Relaxed surfaces of Mn2Rh2H (Cmce)

Miller indices refer to the conventional cell with roughly a = 6.0 Å, b = 8.9 Å, c = 4.4 Å. A slab's termination, or an adsorbate's site, needn't be the most stable one. Unless it was free, the lattice is the bulk crystal's, which may come from another functional.

A (001) slab (12 H, 24 Mn and 24 Rh atoms, net moment 112.2 μB), relaxed in r2SCAN:
60
Lattice="5.3811 0 0 -1.6331 10.0884 0 0 0 27.5903" pbc="T T F"
H 0.252 0.14 7.381
H 3.904 2.721 7.409
H 2.083 5.22 7.372
Mn 3.688 4.488 8.343
Mn 0.097 1.906 8.354
Rh 2.809 1.956 8.427
Rh 1.026 4.478 8.445
Mn 1.989 6.95 8.351
Mn 0.207 9.51 8.359
Rh 2.924 9.484 8.441
Rh -0.72 6.977 8.475
Rh 4.613 3.218 10.442
Rh 1.132 8.255 10.434
Rh 0.936 0.647 10.511
Mn 3.62 0.639 10.495
Mn 1.87 3.159 10.506
Mn 0.101 5.704 10.514
Rh 2.791 5.68 10.532
Mn 3.757 8.199 10.513
H 3.754 2.339 11.595
H 0.139 7.647 11.657
Rh 0.895 4.366 12.624
Rh 2.771 9.403 12.629
Mn 0.043 1.871 12.688
Mn 3.639 4.412 12.684
Mn 1.9 6.918 12.69
Mn 0.137 9.468 12.689
Rh 2.664 1.854 12.765
Rh -0.851 6.889 12.773
H 0 0 13.795
H 1.874 5.044 13.795
Rh 4.599 3.199 14.817
Rh 1.084 8.234 14.825
Mn 3.611 0.62 14.902
Mn 1.848 3.17 14.901
Mn 0.109 5.676 14.907
Mn 3.705 8.218 14.902
Rh 0.977 0.685 14.962
Rh 2.853 5.723 14.967
H 3.609 2.442 15.933
H -0.006 7.749 15.995
Mn -0.009 1.889 17.077
Rh 0.957 4.409 17.058
Mn 3.647 4.384 17.077
Rh -0.865 6.87 17.149
Mn 1.878 6.929 17.084
Mn 0.128 9.449 17.095
Rh 2.812 9.441 17.08
Rh 2.616 1.833 17.157
Rh 0.824 0.604 19.15
Rh 4.468 3.111 19.115
Rh 2.722 5.611 19.145
Mn 3.541 0.578 19.231
Mn 1.759 3.139 19.239
Mn 0.06 5.6 19.247
Rh 0.939 8.133 19.163
Mn 3.651 8.183 19.236
H 1.665 4.869 20.219
H -0.156 7.368 20.182
H 3.496 9.949 20.209

A (001) slab (6 H, 12 Mn and 12 Rh atoms, net moment 56 μB), relaxed in r2SCAN with the first 10 atoms held:
30
Lattice="5.3811 0 0 -1.874 5.0442 0 0 0 26.5557" pbc="T T F"
H 1.754 2.522 11.587
Rh -0.899 4.366 12.621
Mn -0.018 1.883 12.691
Mn 1.735 4.406 12.691
Rh 2.728 1.844 12.761
H 0 0 13.795
Rh 0.779 3.2 14.83
Mn 1.772 0.639 14.899
Mn 3.526 3.161 14.899
Rh 4.406 0.678 14.969
H 5.114 0.186 7.382
H 1.457 2.728 7.406
Mn -0.117 1.924 8.351
Rh 2.558 1.963 8.419
Rh -1.058 4.477 8.431
Mn 1.663 4.484 8.351
Rh 0.747 3.222 10.436
Mn 1.757 0.658 10.501
Rh 4.443 0.652 10.512
Mn 3.502 3.168 10.501
H 1.806 2.485 15.938
Mn 0.003 1.887 17.082
Rh -0.953 4.404 17.052
Mn 1.739 4.384 17.082
Rh 2.758 1.824 17.162
Rh 4.534 0.589 19.141
Rh 0.914 3.106 19.113
Mn 1.818 0.558 19.236
Mn 3.617 3.146 19.236
H -1.667 4.901 20.223

A (010) slab (6 H, 12 Mn and 12 Rh atoms, net moment 56.5 μB), relaxed in r2SCAN:
30
Lattice="4.4168 0 0 0 6.1436 0 0 0 27.5944" pbc="T T F"
H 2.011 3.072 7.325
Mn 1.122 1.523 8.292
Mn 1.122 4.62 8.292
Rh 3.355 0 8.421
Rh 3.291 3.072 8.397
Rh 1.071 0 10.411
Rh 1.191 3.072 10.427
Mn 3.338 1.509 10.48
Mn 3.338 4.634 10.48
H 4.219 3.072 11.352
H 2.203 0 11.644
Mn 1.159 1.544 12.684
Mn 1.159 4.599 12.684
Rh 3.437 0 12.778
Rh 3.318 3.072 12.769
Rh 1.229 0 14.817
Rh 1.11 3.072 14.825
Mn 3.368 1.544 14.911
Mn 3.368 4.599 14.911
H 4.411 0 15.95
H 2.011 3.072 16.242
Mn 1.129 1.509 17.115
Mn 1.129 4.634 17.115
Rh 3.28 0 17.183
Rh 3.4 3.072 17.167
Rh 1.146 0 19.174
Rh 1.082 3.072 19.197
Mn 3.33 1.523 19.302
Mn 3.33 4.62 19.302
H 4.22 3.072 20.27

A (110) slab (6 H, 12 Mn and 12 Rh atoms, net moment 56.6 μB), relaxed in r2SCAN:
30
Lattice="4.4168 0 0 0 5.3811 0 0 0 28.306" pbc="T T F"
H 4.247 0.407 6.957
Mn 1.182 1.869 7.283
Rh 1.062 4.564 7.41
Rh 3.34 0.909 8.43
Mn 3.302 3.595 8.463
Mn 1.136 0.041 9.742
Rh 1.065 2.673 9.71
H 2.218 3.478 10.617
Mn 3.326 1.818 10.95
Rh 3.397 4.59 11.04
Rh 1.186 0.907 12.222
Mn 1.118 3.667 12.283
H 4.4 1.999 12.64
Mn 3.333 0.105 13.533
Rh 3.274 2.834 13.56
Rh 1.066 4.541 14.746
Mn 1.125 1.889 14.773
H 2.192 5.377 15.666
Mn 3.326 3.709 16.023
Rh 3.395 1.087 16.084
Rh 1.189 2.786 17.266
Mn 1.118 0.177 17.356
H 0.01 3.898 17.689
Mn 3.345 1.954 18.564
Rh 3.273 4.702 18.596
Mn 1.094 3.78 19.843
Rh 1.132 1.085 19.876
Rh 3.27 2.811 20.896
Mn 3.391 0.126 21.023
H 2.039 1.587 21.349

A (221) slab (10 H, 20 Mn and 20 Rh atoms, net moment 94.7 μB), relaxed in r2SCAN with the first 20 atoms held:
50
Lattice="5.3811 0 0 1.874 10.1723 0 0 0 24.2713" pbc="T T F"
Mn 3.609 1.276 10.448
Rh 0.975 1.355 10.449
Rh 4.602 6.321 10.38
Mn 1.856 6.362 10.448
H 0 0 10.455
Mn 5.4 3.811 10.462
Rh 2.653 3.852 10.531
Rh 6.28 8.817 10.462
Mn 3.646 8.897 10.462
H 3.628 7.004 11.55
Mn 5.363 0.025 12.638
H 5.381 3.835 12.645
Mn 3.609 5.111 12.638
Rh 0.975 5.191 12.639
Rh 4.602 10.156 12.57
Rh 4.406 2.48 12.652
Mn 1.772 2.56 12.652
Mn 5.4 7.646 12.652
Rh 2.653 7.687 12.721
H 1.754 0.667 13.741
H 5.644 9.416 7.319
H 1.99 6.252 7.545
Mn 5.47 7.624 8.238
Mn 1.778 2.496 8.251
Mn 3.673 5.141 8.252
Rh 2.794 7.621 8.346
Mn 1.889 10.162 8.265
Rh 4.587 2.501 8.406
Rh 0.959 5.07 8.36
Rh 4.588 10.136 8.397
H 3.264 3.427 8.944
H 5.267 7.768 14.646
Rh 2.675 3.845 14.827
Mn 5.346 3.849 14.815
Rh 4.426 6.327 14.811
Mn 1.797 6.394 14.839
Mn 3.607 8.955 14.827
Rh 6.359 9.025 14.826
Rh 0.758 1.34 14.9
Mn 3.505 1.316 14.857
H 2.216 4.163 16.559
Rh 4.424 2.597 16.938
Rh 6.222 5.141 16.855
Rh 2.712 7.714 16.869
Rh 2.598 0 16.961
Mn 5.296 0.044 17.04
Mn 1.681 2.463 17.045
Mn 3.649 5.226 17.029
Mn 5.407 7.66 16.982
H 3.431 1.362 17.74
